Relaxed crystal structures

TiGa2Al (I4/mmm), relaxed in r2SCAN:
{"group": "I4/mmm", "cell": {"a": 3.795, "c": 8.51}, "sites": [["Ti", "2a", 0, 0, 0], ["Al", "2b", 0, 0, 0.5], ["Ga", "4d", 0, 0.5, 0.25]]}

TiGa2Si (I4/mmm), relaxed in r2SCAN:
{"group": "I4/mmm", "cell": {"a": 3.697, "c": 8.681}, "sites": [["Ti", "2a", 0, 0, 0], ["Si", "2b", 0, 0, 0.5], ["Ga", "4d", 0, 0.5, 0.25]]}

MoBeGa2 (I4/mmm), relaxed in r2SCAN:
{"group": "I4/mmm", "cell": {"a": 3.584, "c": 8.236}, "sites": [["Mo", "2a", 0, 0, 0], ["Be", "2b", 0, 0, 0.5], ["Ga", "4d", 0, 0.5, 0.25]]}

TcBeGa2 (I4/mmm), relaxed in r2SCAN:
{"group": "I4/mmm", "cell": {"a": 3.606, "c": 7.965}, "sites": [["Tc", "2a", 0, 0, 0], ["Be", "2b", 0, 0, 0.5], ["Ga", "4d", 0, 0.5, 0.25]]}

NbBeGa2 (I4/mmm), relaxed in r2SCAN:
{"group": "I4/mmm", "cell": {"a": 3.636, "c": 8.596}, "sites": [["Nb", "2a", 0, 0, 0], ["Be", "2b", 0, 0, 0.5], ["Ga", "4d", 0, 0.5, 0.25]]}

ReBeGa2 (I4/mmm), relaxed in r2SCAN:
{"group": "I4/mmm", "cell": {"a": 3.623, "c": 7.946}, "sites": [["Re", "2a", 0, 0, 0], ["Be", "2b", 0, 0, 0.5], ["Ga", "4d", 0, 0.5, 0.25]]}
